Relaxed structures from a DFT study of F at the coincidence interface of Rh(111) with β-Si3N4(0001)

They can include metastable forms and reference structures, such as a clean host or a free molecule. Learned potentials proposed many of the starting structures, and made any amorphous part.

A periodic cell (FN96Rh124Si72), relaxed in r2SCAN with the first 67 atoms held:
293
Lattice="13.4368 0 0 -6.7184 11.6366 0 0 0 22.7301" pbc="T T T"
Rh 10.272 2.327 1.402
Rh 6.217 4.758 1.366
Rh -0.51 6.887 1.366
Rh 3.595 9.337 1.402
Rh -5.709 11.634 1.366
Rh -0.433 11.614 1.402
Rh -0.466 2.345 1.535
Rh 4.921 2.306 1.535
Rh 8.904 4.659 1.485
Rh 2.261 6.991 1.535
Rh -1.768 9.264 1.485
Rh 6.298 9.356 1.485
Rh 11.728 0.051 1.618
Rh 7.529 2.377 1.618
Rh 0.896 9.215 1.618
Rh 3.647 0.031 1.661
Rh 8.957 0.002 1.681
Rh 2.267 2.318 1.717
Rh -1.8 4.586 1.661
Rh 0.871 4.637 1.717
Rh 3.578 4.687 1.717
Rh -3.114 6.835 1.651
Rh 4.869 7.025 1.661
Rh 7.474 7.039 1.651
Rh -4.362 9.404 1.651
N 11.208 1.064 20.898
N 2.041 1.397 20.892
N 6.912 1.42 20.898
N 4.489 4.951 20.892
N 0.186 5.294 20.892
N 8.804 5.269 20.897
N -2.246 8.872 20.897
N 6.876 9.138 20.897
N 2.033 9.158 20.898
Si 5.164 1.6 20.961
Si -1.199 2.488 20.961
Si 9.484 3.67 20.998
Si -1.53 5.523 21.014
Si 5.545 6.323 21.014
Si 2.751 7.554 20.961
Si 5.152 9.348 20.998
Si -1.201 10.26 20.998
Si -4.018 11.432 21.014
N -2.229 3.908 21.07
N 4.496 7.736 21.07
N -2.269 11.634 21.07
N 2.239 3.881 22.198
N 8.957 0.002 22.286
Si 10.708 0.246 22.33
Si 7.87 1.396 22.33
Si 1.521 2.25 22.301
N -0.155 2.424 22.279
N 4.697 2.535 22.279
Si 4.01 4.075 22.301
Si 1.185 5.318 22.301
N 2.175 6.682 22.279
N -4.48 7.76 22.282
Si 1.574 10 22.33
N 9.006 2.753 22.417
Si 8.342 6.039 22.371
N 6.59 6.101 22.415
N -1.86 6.539 22.415
Si -2.683 8.087 22.371
Si 7.775 9.152 22.371
N 4.597 10.22 22.417
N -0.169 10.305 22.417
N -4.733 10.638 22.415
Rh 6.31 1.514 3.691
Rh 11.655 1.537 3.675
Rh -3.082 8.493 3.74
Rh 2.276 8.542 3.681
Rh 0.924 1.51 3.781
Rh 3.655 1.535 3.823
Rh 8.983 1.543 3.799
Rh -0.443 3.805 3.807
Rh 10.328 3.834 3.796
Rh 4.979 3.863 3.759
Rh 7.634 3.867 3.814
Rh -1.755 6.171 3.798
Rh 0.915 6.2 3.761
Rh 3.59 6.228 3.831
Rh 6.279 6.185 3.796
Rh 8.946 6.16 3.752
Rh -0.427 8.493 3.786
Rh 4.941 8.532 3.8
Rh 7.638 8.55 3.755
Rh -1.748 10.847 3.794
Rh 0.913 10.835 3.785
Rh 3.63 10.837 3.784
Rh -4.449 10.859 3.793
Rh 6.317 10.851 3.804
Rh 2.272 3.855 3.88
Rh 10.384 0.747 5.918
Rh 7.676 0.764 5.941
Rh -0.379 5.389 5.941
Rh -4.44 7.721 5.887
Rh 0.949 7.727 5.936
Rh -3.085 10.037 5.949
Rh 2.284 10.056 5.929
Rh -0.396 0.746 5.994
Rh 2.291 0.745 5.975
Rh 5.003 0.742 5.975
Rh -1.73 3.045 5.977
Rh 3.641 3.044 6.03
Rh 0.944 3.064 6.021
Rh 6.324 3.055 5.985
Rh 9.019 3.084 5.992
Rh -3.098 5.395 5.955
Rh 2.297 5.41 6.014
Rh 4.96 5.373 5.955
Rh 7.644 5.396 5.969
Rh -1.745 7.709 5.951
Rh 3.614 7.742 5.989
Rh 6.316 7.732 5.968
Rh -5.767 10.06 5.974
Rh -0.416 10.055 5.961
Rh 4.986 10.05 5.989
Rh 10.425 2.288 8.139
Rh -1.693 4.618 8.085
Rh 6.321 4.582 8.137
Rh -0.353 6.932 8.092
Rh 4.976 6.888 8.1
Rh -3.138 6.963 8.135
Rh -4.422 9.218 8.133
Rh -1.757 9.277 8.149
Rh 0.923 9.279 8.094
Rh 3.621 9.255 8.146
Rh -3.026 11.559 8.124
Rh 2.368 11.622 8.057
Rh 2.354 2.235 8.241
Rh 5.038 2.283 8.233
Rh 7.745 2.328 8.208
Rh 0.974 4.602 8.172
Rh 3.65 4.591 8.183
Rh 9.046 4.636 8.167
Rh 7.684 6.957 8.151
Rh 6.326 9.235 8.181
Rh -5.766 11.594 8.156
Rh -0.357 11.625 8.152
Rh 5.037 11.559 8.197
Rh -0.35 2.289 8.267
Rh 2.295 6.917 8.261
Rh 1.188 10.939 10.13
Rh 6.345 6.123 10.214
Rh -1.77 6.219 10.155
Rh -0.447 8.39 10.189
Rh -4.418 10.736 10.191
Rh 6.549 1.548 10.35
Rh 9.169 1.527 10.344
Rh 2.334 3.754 10.328
Rh 10.533 3.828 10.29
Rh 4.85 8.33 10.273
Rh 2.168 8.57 10.323
Rh 3.758 1.33 10.354
Rh 11.781 1.381 10.387
Rh 7.755 3.86 10.438
Rh 9.014 6.163 10.447
Rh -3.097 8.499 10.432
Rh 3.74 10.748 10.384
Rh 1.059 1.449 10.463
Rh 3.522 6.011 10.54
Rh 0.875 6.12 10.478
Rh 7.622 8.436 10.484
Rh 6.416 10.736 10.501
Rh -0.243 3.762 10.553
Rh 5.01 3.793 10.65
F -0.613 10.448 11.18
N 6.887 9.361 12.247
N 4.264 0.224 12.314
Si 5.053 1.849 12.337
Si 9.259 3.745 12.334
N 4.436 5.023 12.299
N 0.089 5.281 12.272
N 8.612 5.338 12.302
Si -1.63 5.617 12.319
Si 5.538 6.387 12.32
N -2.363 8.972 12.348
Si 5.146 9.553 12.294
Si -4.193 11.519 12.332
N 11.104 1.272 12.372
N 1.718 1.373 12.37
N 6.703 1.452 12.386
Si -1.296 2.637 12.4
N 11.015 4.011 12.387
Si 2.747 7.535 12.354
N 4.524 7.869 12.371
N 1.988 9.066 12.368
Si -1.494 10.405 12.522
N 8.864 0.034 13.601
N 2.152 3.916 13.617
Si 1.441 10.052 13.648
Si 10.608 0.286 13.678
Si 7.805 1.436 13.678
Si 1.408 2.333 13.723
Si 3.87 4.166 13.723
Si 1.121 5.309 13.679
Si 8.17 6.226 13.715
N 8.871 7.821 13.664
Si -2.827 8.042 13.71
Si 7.865 9.249 13.691
N -0.307 2.598 13.812
N 4.581 2.591 13.817
N 8.816 2.876 13.756
N 6.448 6.395 13.788
N -2.085 6.453 13.766
N 2.204 6.683 13.761
N -0.323 10.303 13.78
N 4.658 10.346 13.75
N -4.551 10.639 13.784
N 4.403 7.826 15.15
N 1.906 9.209 15.139
N 4.41 0.055 15.169
N 11.113 1.093 15.174
N 1.922 1.466 15.167
N 6.869 1.47 15.173
Si 5.126 1.669 15.19
Si -1.3 2.52 15.218
Si 9.36 3.74 15.179
N 11.107 3.945 15.169
N 4.404 4.986 15.184
N 8.658 5.348 15.16
N 0.155 5.368 15.152
Si -1.598 5.551 15.186
Si 5.443 6.403 15.205
Si 2.653 7.617 15.171
N -2.301 8.843 15.197
N 6.878 9.24 15.153
Si 5.13 9.432 15.169
Si -1.27 10.265 15.238
Si -4.06 11.508 15.198
N 8.902 0.031 16.589
Si 10.647 0.227 16.605
Si 7.865 1.451 16.595
Si 1.469 2.309 16.612
N -0.284 2.486 16.632
N 4.662 2.508 16.64
N 8.887 2.886 16.624
N 2.183 3.919 16.592
Si 3.934 4.112 16.614
Si 1.145 5.34 16.59
Si 8.195 6.188 16.611
N -2.055 6.386 16.645
N 6.443 6.366 16.636
N 2.173 6.768 16.612
N 8.904 7.795 16.609
Si -2.786 7.987 16.625
Si 7.866 9.214 16.596
Si 1.476 10.061 16.594
N 4.664 10.262 16.63
N -4.546 10.645 16.633
N -0.272 10.239 16.653
N 1.963 1.433 18.041
N 0.183 5.349 18.044
N 8.687 5.314 18.043
N 1.969 9.196 18.033
N 6.901 9.221 18.049
N 4.44 0.023 18.094
N 11.173 1.05 18.053
N 6.907 1.462 18.051
Si 5.154 1.633 18.067
Si -1.242 2.486 18.078
Si 9.413 3.712 18.071
N 11.159 3.906 18.094
N 4.464 4.935 18.057
Si -1.569 5.518 18.086
Si 5.489 6.365 18.095
Si 2.698 7.592 18.054
N 4.447 7.782 18.086
N -2.262 8.815 18.068
Si 5.151 9.391 18.071
Si -1.238 10.244 18.099
Si -4.029 11.466 18.084
N 8.941 0.011 19.509
Si 10.688 0.193 19.485
Si 7.909 1.436 19.475
Si 1.508 2.28 19.484
N -0.243 2.464 19.495
N 4.69 2.471 19.506
N 8.943 2.856 19.521
N 2.221 3.892 19.494
Si 3.974 4.076 19.484
Si 1.184 5.319 19.47
Si 8.242 6.155 19.497
N 6.493 6.331 19.532
N -2.026 6.368 19.542
N 2.218 6.742 19.489
N 8.939 7.769 19.516
Si -2.752 7.968 19.501
Si 7.892 9.183 19.485
Si 1.511 10.041 19.482
N -0.238 10.231 19.529
N 4.681 10.223 19.531
N -4.521 10.611 19.53

A periodic cell (FN96Rh125Si72), relaxed in r2SCAN with the first 67 atoms held:
294
Lattice="13.4368 0 0 -6.7184 11.6366 0 0 0 22.7301" pbc="T T T"
Rh 10.272 2.327 1.402
Rh 6.217 4.758 1.366
Rh -0.51 6.887 1.366
Rh 3.595 9.337 1.402
Rh -5.709 11.634 1.366
Rh -0.433 11.614 1.402
Rh -0.466 2.345 1.535
Rh 4.921 2.306 1.535
Rh 8.904 4.659 1.485
Rh 2.261 6.991 1.535
Rh -1.768 9.264 1.485
Rh 6.298 9.356 1.485
Rh 11.728 0.051 1.618
Rh 7.529 2.377 1.618
Rh 0.896 9.215 1.618
Rh 3.647 0.031 1.661
Rh 8.957 0.002 1.681
Rh 2.267 2.318 1.717
Rh -1.8 4.586 1.661
Rh 0.871 4.637 1.717
Rh 3.578 4.687 1.717
Rh -3.114 6.835 1.651
Rh 4.869 7.025 1.661
Rh 7.474 7.039 1.651
Rh -4.362 9.404 1.651
N 11.208 1.064 20.898
N 2.041 1.397 20.892
N 6.912 1.42 20.898
N 4.489 4.951 20.892
N 0.186 5.294 20.892
N 8.804 5.269 20.897
N -2.246 8.872 20.897
N 6.876 9.138 20.897
N 2.033 9.158 20.898
Si 5.164 1.6 20.961
Si -1.199 2.488 20.961
Si 9.484 3.67 20.998
Si -1.53 5.523 21.014
Si 5.545 6.323 21.014
Si 2.751 7.554 20.961
Si 5.152 9.348 20.998
Si -1.201 10.26 20.998
Si -4.018 11.432 21.014
N -2.229 3.908 21.07
N 4.496 7.736 21.07
N -2.269 11.634 21.07
N 2.239 3.881 22.198
N 8.957 0.002 22.286
Si 10.708 0.246 22.33
Si 7.87 1.396 22.33
Si 1.521 2.25 22.301
N -0.155 2.424 22.279
N 4.697 2.535 22.279
Si 4.01 4.075 22.301
Si 1.185 5.318 22.301
N 2.175 6.682 22.279
N -4.48 7.76 22.282
Si 1.574 10 22.33
N 9.006 2.753 22.417
Si 8.342 6.039 22.371
N 6.59 6.101 22.415
N -1.86 6.539 22.415
Si -2.683 8.087 22.371
Si 7.775 9.152 22.371
N 4.597 10.22 22.417
N -0.169 10.305 22.417
N -4.733 10.638 22.415
Rh 6.279 1.527 3.69
Rh 11.614 1.547 3.689
Rh 8.922 6.182 3.748
Rh 2.245 8.553 3.693
Rh 0.878 1.525 3.76
Rh 3.622 1.547 3.824
Rh 8.949 1.557 3.796
Rh -0.474 3.834 3.826
Rh 4.941 3.875 3.764
Rh 7.595 3.885 3.801
Rh 10.293 3.855 3.801
Rh -1.783 6.189 3.787
Rh 0.876 6.222 3.76
Rh 3.552 6.243 3.823
Rh 6.246 6.201 3.795
Rh -3.11 8.512 3.752
Rh -0.457 8.514 3.81
Rh 4.904 8.546 3.797
Rh 7.602 8.568 3.752
Rh 0.877 10.847 3.794
Rh -4.479 10.871 3.794
Rh -1.778 10.86 3.802
Rh 3.588 10.852 3.801
Rh 6.277 10.86 3.811
Rh 2.233 3.874 3.874
Rh 2.213 0.782 5.95
Rh 8.945 7.748 5.887
Rh 4.941 0.775 5.98
Rh 7.611 0.777 5.953
Rh 10.3 0.754 5.953
Rh 12.963 0.771 5.983
Rh 0.863 3.097 6.012
Rh 3.58 3.077 6.008
Rh 6.264 3.087 5.975
Rh 8.958 3.105 5.979
Rh 11.631 3.066 5.987
Rh -0.441 5.429 5.952
Rh 2.241 5.441 6.009
Rh 4.91 5.41 5.956
Rh 7.595 5.42 5.96
Rh 10.284 5.421 5.963
Rh -1.798 7.738 5.97
Rh 0.891 7.76 5.984
Rh 3.55 7.771 5.979
Rh 6.263 7.758 5.964
Rh -3.143 10.068 5.966
Rh -0.469 10.073 5.993
Rh 2.213 10.073 5.952
Rh 4.922 10.067 5.996
Rh 7.609 10.085 5.971
Rh 3.539 0.012 8.091
Rh 6.26 0.015 8.149
Rh 7.634 2.325 8.146
Rh -1.768 4.648 8.101
Rh 6.263 4.624 8.126
Rh 4.907 6.94 8.103
Rh -3.189 6.985 8.131
Rh -0.442 6.984 8.14
Rh 7.643 6.981 8.14
Rh -4.49 9.25 8.14
Rh -5.857 11.632 8.138
Rh 2.231 11.61 8.13
Rh 2.213 2.312 8.163
Rh 10.327 2.283 8.156
Rh 3.574 4.642 8.155
Rh 8.979 4.646 8.178
Rh 0.888 4.656 8.157
Rh -1.836 9.311 8.182
Rh 0.826 9.298 8.205
Rh 3.535 9.268 8.162
Rh 6.263 9.256 8.185
Rh 4.941 11.561 8.204
Rh -0.443 2.305 8.267
Rh 4.909 2.317 8.251
Rh 2.22 6.954 8.276
Rh -1.842 6.243 10.182
Rh 6.316 6.175 10.206
Rh -4.522 10.801 10.183
Rh 8.981 1.52 10.298
Rh 7.68 3.845 10.328
Rh 10.442 3.821 10.305
Rh 2.218 3.869 10.287
Rh 4.798 8.373 10.285
Rh 3.548 10.791 10.318
Rh 0.846 10.868 10.347
Rh -1.86 11.001 10.287
Rh 11.619 1.383 10.362
Rh 6.377 1.588 10.353
Rh 4.907 3.901 10.418
Rh 2.1 8.572 10.374
Rh 0.91 1.459 10.519
Rh 3.525 1.675 10.503
Rh -0.319 3.816 10.495
Rh 0.804 6.183 10.479
Rh 8.96 6.187 10.485
Rh -0.539 8.547 10.471
Rh 7.585 8.474 10.46
Rh -3.167 8.552 10.473
Rh 6.261 10.748 10.508
Rh 3.502 6.075 10.582
N 4.409 4.948 12.244
N 2.073 1.377 12.273
N 0.154 5.295 12.277
Si -1.569 5.566 12.324
N 4.597 7.913 12.308
N -2.12 8.716 12.272
N 7.003 9.332 12.262
Si -1.107 10.115 12.33
Si -4.021 11.384 12.313
N 11.251 1.204 12.383
N 6.779 1.305 12.38
Si 5.089 1.539 12.37
Si -1.181 2.572 12.367
Si 9.324 3.787 12.351
N 11.109 3.95 12.378
N 8.851 5.434 12.386
Si 6.046 5.536 12.366
Si 2.913 7.535 12.403
N 2.095 9.046 12.381
Si 5.283 9.473 12.361
N -2.24 11.491 12.376
F 6.663 4.052 12.78
N 8.972 0.008 13.614
N 2.21 3.881 13.601
Si 10.711 0.253 13.681
Si 7.897 1.404 13.664
Si 1.551 2.279 13.683
N 8.916 2.844 13.742
Si 3.924 4.067 13.674
Si 1.2 5.295 13.676
N -4.436 7.843 13.707
Si -2.697 7.955 13.718
Si 7.954 9.227 13.714
Si 1.583 10.017 13.678
N 4.595 2.446 13.762
N -0.174 2.502 13.772
Si 8.327 6.253 13.783
N -2.008 6.372 13.791
N 6.587 6.364 13.79
N 2.284 6.665 13.774
N -0.163 10.167 13.766
N 4.757 10.317 13.768
N -4.475 10.62 13.788
N 4.498 4.912 15.122
N 4.486 7.783 15.145
N 4.502 0.009 15.165
N 11.202 1.06 15.174
N 2.012 1.429 15.157
N 6.946 1.442 15.155
Si 5.201 1.622 15.179
Si -1.193 2.465 15.19
Si 9.454 3.7 15.178
N -2.228 3.885 15.157
N 0.235 5.33 15.152
N 8.78 5.325 15.201
Si -1.515 5.494 15.2
Si 5.526 6.361 15.153
Si 2.74 7.579 15.189
N -2.204 8.802 15.174
N 2.034 9.186 15.17
N 6.952 9.209 15.161
Si 5.202 9.395 15.182
Si -1.177 10.223 15.188
Si -3.966 11.473 15.202
N 8.964 0.013 16.59
Si 10.709 0.204 16.6
Si 7.924 1.43 16.592
Si 1.538 2.283 16.599
N -0.213 2.455 16.626
N 4.723 2.478 16.616
N 8.949 2.862 16.623
N 2.252 3.891 16.579
Si 4.004 4.084 16.582
Si 1.21 5.31 16.595
Si 8.252 6.159 16.627
N 6.497 6.334 16.622
N -1.992 6.356 16.639
N 2.237 6.737 16.624
N -4.472 7.77 16.618
Si -2.722 7.96 16.611
Si 7.927 9.188 16.607
Si 1.544 10.04 16.601
N -0.208 10.213 16.635
N 4.721 10.238 16.63
N -4.481 10.619 16.635
N 11.216 1.035 18.048
N 2.007 1.417 18.043
N 6.947 1.449 18.041
N 4.505 4.916 18.035
N 0.225 5.327 18.04
N 2.007 9.18 18.048
N 6.941 9.205 18.049
N 4.482 0.008 18.089
Si 5.193 1.618 18.058
Si -1.197 2.469 18.064
Si 9.454 3.695 18.076
N -2.236 3.89 18.088
N 8.723 5.295 18.063
Si -1.527 5.501 18.087
Si 5.528 6.348 18.076
Si 2.738 7.576 18.064
N 4.486 7.766 18.086
N -2.218 8.799 18.055
Si 5.19 9.375 18.075
Si -1.194 10.229 18.078
Si -3.985 11.45 18.088
N 8.959 0.005 19.509
Si 10.708 0.188 19.48
Si 7.926 1.428 19.479
Si 1.527 2.273 19.477
N -0.223 2.457 19.497
N 4.712 2.464 19.493
N 8.964 2.846 19.524
N 2.243 3.884 19.491
Si 3.997 4.071 19.471
Si 1.204 5.309 19.476
Si 8.256 6.15 19.499
N 6.507 6.324 19.532
N -2.005 6.362 19.535
N 2.238 6.732 19.494
N -4.478 7.763 19.519
Si -2.731 7.963 19.493
Si 7.911 9.175 19.492
Si 1.526 10.036 19.482
N -0.222 10.225 19.528
N 4.701 10.217 19.526
N -4.501 10.604 19.533

A periodic cell (FN96Rh124Si72), relaxed in r2SCAN with the first 67 atoms held:
293
Lattice="13.4368 0 0 -6.7184 11.6366 0 0 0 22.7301" pbc="T T T"
Rh 10.272 2.327 1.402
Rh 6.217 4.758 1.366
Rh -0.51 6.887 1.366
Rh 3.595 9.337 1.402
Rh -5.709 11.634 1.366
Rh -0.433 11.614 1.402
Rh -0.466 2.345 1.535
Rh 4.921 2.306 1.535
Rh 8.904 4.659 1.485
Rh 2.261 6.991 1.535
Rh -1.768 9.264 1.485
Rh 6.298 9.356 1.485
Rh 11.728 0.051 1.618
Rh 7.529 2.377 1.618
Rh 0.896 9.215 1.618
Rh 3.647 0.031 1.661
Rh 8.957 0.002 1.681
Rh 2.267 2.318 1.717
Rh -1.8 4.586 1.661
Rh 0.871 4.637 1.717
Rh 3.578 4.687 1.717
Rh -3.114 6.835 1.651
Rh 4.869 7.025 1.661
Rh 7.474 7.039 1.651
Rh -4.362 9.404 1.651
N 11.208 1.064 20.898
N 2.041 1.397 20.892
N 6.912 1.42 20.898
N 4.489 4.951 20.892
N 0.186 5.294 20.892
N 8.804 5.269 20.897
N -2.246 8.872 20.897
N 6.876 9.138 20.897
N 2.033 9.158 20.898
Si 5.164 1.6 20.961
Si -1.199 2.488 20.961
Si 9.484 3.67 20.998
Si -1.53 5.523 21.014
Si 5.545 6.323 21.014
Si 2.751 7.554 20.961
Si 5.152 9.348 20.998
Si -1.201 10.26 20.998
Si -4.018 11.432 21.014
N -2.229 3.908 21.07
N 4.496 7.736 21.07
N -2.269 11.634 21.07
N 2.239 3.881 22.198
N 8.957 0.002 22.286
Si 10.708 0.246 22.33
Si 7.87 1.396 22.33
Si 1.521 2.25 22.301
N -0.155 2.424 22.279
N 4.697 2.535 22.279
Si 4.01 4.075 22.301
Si 1.185 5.318 22.301
N 2.175 6.682 22.279
N -4.48 7.76 22.282
Si 1.574 10 22.33
N 9.006 2.753 22.417
Si 8.342 6.039 22.371
N 6.59 6.101 22.415
N -1.86 6.539 22.415
Si -2.683 8.087 22.371
Si 7.775 9.152 22.371
N 4.597 10.22 22.417
N -0.169 10.305 22.417
N -4.733 10.638 22.415
Rh 6.292 1.539 3.691
Rh 11.631 1.563 3.681
Rh -3.094 8.524 3.746
Rh 2.261 8.563 3.685
Rh 7.616 8.575 3.749
Rh 0.889 1.539 3.756
Rh 3.634 1.562 3.817
Rh 8.966 1.576 3.79
Rh -0.462 3.852 3.834
Rh 4.957 3.886 3.763
Rh 7.611 3.893 3.808
Rh 10.305 3.867 3.803
Rh -1.776 6.201 3.793
Rh 0.888 6.229 3.753
Rh 6.26 6.208 3.795
Rh 8.934 6.192 3.75
Rh 3.566 6.251 3.825
Rh -0.444 8.525 3.808
Rh 4.921 8.554 3.795
Rh -4.461 10.881 3.798
Rh -1.762 10.874 3.794
Rh 0.892 10.862 3.789
Rh 3.601 10.864 3.802
Rh 6.297 10.875 3.8
Rh 2.247 3.881 3.874
Rh 2.233 0.802 5.948
Rh 7.632 0.803 5.943
Rh 10.327 0.784 5.941
Rh -4.466 7.767 5.883
Rh 2.248 10.099 5.934
Rh -0.45 0.793 5.97
Rh 4.963 0.797 5.969
Rh -1.783 3.091 5.991
Rh 0.886 3.121 6.014
Rh 3.603 3.093 6.016
Rh 6.288 3.098 5.985
Rh 8.976 3.126 5.996
Rh -3.13 5.446 5.966
Rh 4.933 5.418 5.952
Rh 7.615 5.437 5.966
Rh -0.418 5.453 5.957
Rh 2.262 5.457 6.01
Rh -1.769 7.766 5.975
Rh 0.918 7.777 5.963
Rh 3.581 7.783 5.983
Rh 6.288 7.771 5.962
Rh -5.805 10.102 5.968
Rh -3.122 10.091 5.95
Rh -0.445 10.093 5.982
Rh 4.952 10.087 5.981
Rh 0.885 0.024 8.125
Rh 3.555 0.043 8.07
Rh 6.277 0.046 8.137
Rh 8.988 0.032 8.103
Rh 6.284 4.64 8.138
Rh -1.74 4.689 8.097
Rh 4.935 6.95 8.096
Rh 7.669 7.019 8.128
Rh -4.457 9.274 8.131
Rh 0.881 9.331 8.138
Rh 3.577 9.307 8.143
Rh 2.238 2.339 8.167
Rh 10.358 2.328 8.15
Rh 7.666 2.389 8.203
Rh 0.908 4.686 8.169
Rh 3.6 4.657 8.16
Rh 9.006 4.691 8.179
Rh -3.149 7.028 8.15
Rh -0.407 7.05 8.159
Rh -1.788 9.34 8.195
Rh 6.286 9.283 8.171
Rh 4.967 11.605 8.175
Rh -0.413 2.341 8.273
Rh 4.935 2.353 8.274
Rh 2.237 6.983 8.261
Rh 6.358 6.208 10.185
Rh -1.791 6.29 10.175
Rh -4.502 10.814 10.169
Rh 0.987 10.951 10.18
Rh -1.881 11.082 10.236
Rh 9.037 1.586 10.327
Rh 2.243 3.896 10.308
Rh 10.488 3.871 10.294
Rh 4.841 8.413 10.294
Rh 2.178 8.615 10.309
Rh 3.614 10.832 10.316
Rh 11.671 1.422 10.364
Rh 6.428 1.618 10.375
Rh -3.103 8.558 10.437
Rh 6.289 10.798 10.441
Rh 0.948 1.472 10.508
Rh 3.553 1.733 10.525
Rh -0.29 3.834 10.524
Rh 7.699 3.939 10.473
Rh 4.993 3.957 10.492
Rh 3.475 6.109 10.513
Rh 0.819 6.215 10.475
Rh 9.014 6.225 10.475
Rh 7.595 8.514 10.464
F -0.189 9.435 11.356
N 2.099 1.346 12.28
Si 9.309 3.673 12.328
N 4.478 4.979 12.264
N 0.131 5.291 12.268
N 8.608 5.255 12.279
Si -1.596 5.58 12.32
Si 5.581 6.331 12.306
N 6.961 9.278 12.289
Si 5.251 9.481 12.329
Si -4.02 11.335 12.314
N -2.218 11.448 12.335
N 11.202 1.218 12.386
N 6.763 1.356 12.395
Si 5.077 1.522 12.367
Si -1.208 2.583 12.371
N 11.071 3.959 12.384
Si 2.815 7.501 12.362
N 4.592 7.817 12.377
N -2.4 8.74 12.365
N 2.159 9.063 12.374
Si -1.265 9.963 12.463
N 2.222 3.869 13.574
N 2.215 11.618 13.618
Si 10.676 0.235 13.673
Si 7.863 1.373 13.681
Si 1.551 2.263 13.671
Si 3.951 4.071 13.667
Si 1.178 5.265 13.669
Si 8.187 6.131 13.719
N 8.879 7.719 13.719
Si 7.913 9.168 13.724
Si 1.552 9.986 13.675
N -0.185 2.492 13.766
N 4.616 2.451 13.764
N 8.87 2.814 13.756
N -2.067 6.35 13.798
N 6.477 6.308 13.78
N 2.245 6.65 13.764
Si -2.834 7.909 13.76
N -0.214 10.107 13.804
N 4.719 10.288 13.752
N -4.504 10.569 13.789
N 1.995 1.409 15.15
N 4.463 4.893 15.145
N 0.209 5.305 15.146
N 11.181 1.034 15.166
N 6.919 1.41 15.172
Si 5.177 1.6 15.187
Si -1.212 2.442 15.184
Si 9.423 3.67 15.18
N 11.18 3.859 15.156
N 8.699 5.271 15.166
Si -1.546 5.471 15.198
Si 5.481 6.328 15.193
Si 2.709 7.562 15.183
N 4.456 7.76 15.153
N -2.277 8.777 15.198
N 2.006 9.164 15.17
N 6.918 9.19 15.173
Si 5.172 9.376 15.18
Si -1.218 10.186 15.221
Si -3.998 11.443 15.198
N -2.247 11.623 15.162
Si 10.689 0.186 16.599
Si 7.905 1.408 16.601
Si 1.517 2.261 16.593
N -0.233 2.433 16.619
N 4.7 2.458 16.622
N 8.933 2.837 16.63
N 2.224 3.871 16.578
Si 3.973 4.06 16.593
Si 1.186 5.292 16.592
Si 8.229 6.135 16.607
N -2.021 6.33 16.643
N 6.475 6.312 16.628
N 2.213 6.72 16.621
N 8.936 7.744 16.624
Si -2.753 7.935 16.633
Si 7.902 9.168 16.613
Si 1.52 10.019 16.602
N -0.233 10.185 16.65
N 4.698 10.22 16.628
N -4.508 10.602 16.639
N 2.225 11.628 16.593
N 11.203 1.021 18.045
N 1.993 1.405 18.04
N 6.933 1.435 18.049
N 4.487 4.902 18.037
N 0.21 5.316 18.042
N 1.995 9.166 18.047
Si 5.179 1.603 18.064
Si -1.21 2.454 18.062
Si 9.442 3.68 18.075
N 11.188 3.874 18.089
N 8.71 5.28 18.05
Si -1.542 5.485 18.091
Si 5.512 6.333 18.084
Si 2.723 7.562 18.061
N 4.471 7.752 18.086
N -2.236 8.783 18.065
N 6.925 9.192 18.056
Si 5.174 9.363 18.076
Si -1.211 10.213 18.091
Si -4.001 11.437 18.087
N -2.251 11.629 18.093
N 8.953 -0.001 19.509
Si 10.702 0.182 19.482
Si 7.921 1.422 19.481
Si 1.52 2.266 19.475
N -0.23 2.449 19.492
N 4.703 2.458 19.495
N 8.958 2.841 19.527
N 2.235 3.877 19.49
Si 3.987 4.064 19.477
Si 1.197 5.303 19.475
Si 8.251 6.141 19.492
N 6.502 6.315 19.53
N -2.014 6.353 19.536
N 2.231 6.725 19.496
N 8.951 7.754 19.52
Si -2.74 7.954 19.503
Si 7.905 9.168 19.494
Si 1.521 10.029 19.481
N -0.227 10.217 19.53
N 4.692 10.21 19.526
N -4.508 10.597 19.536
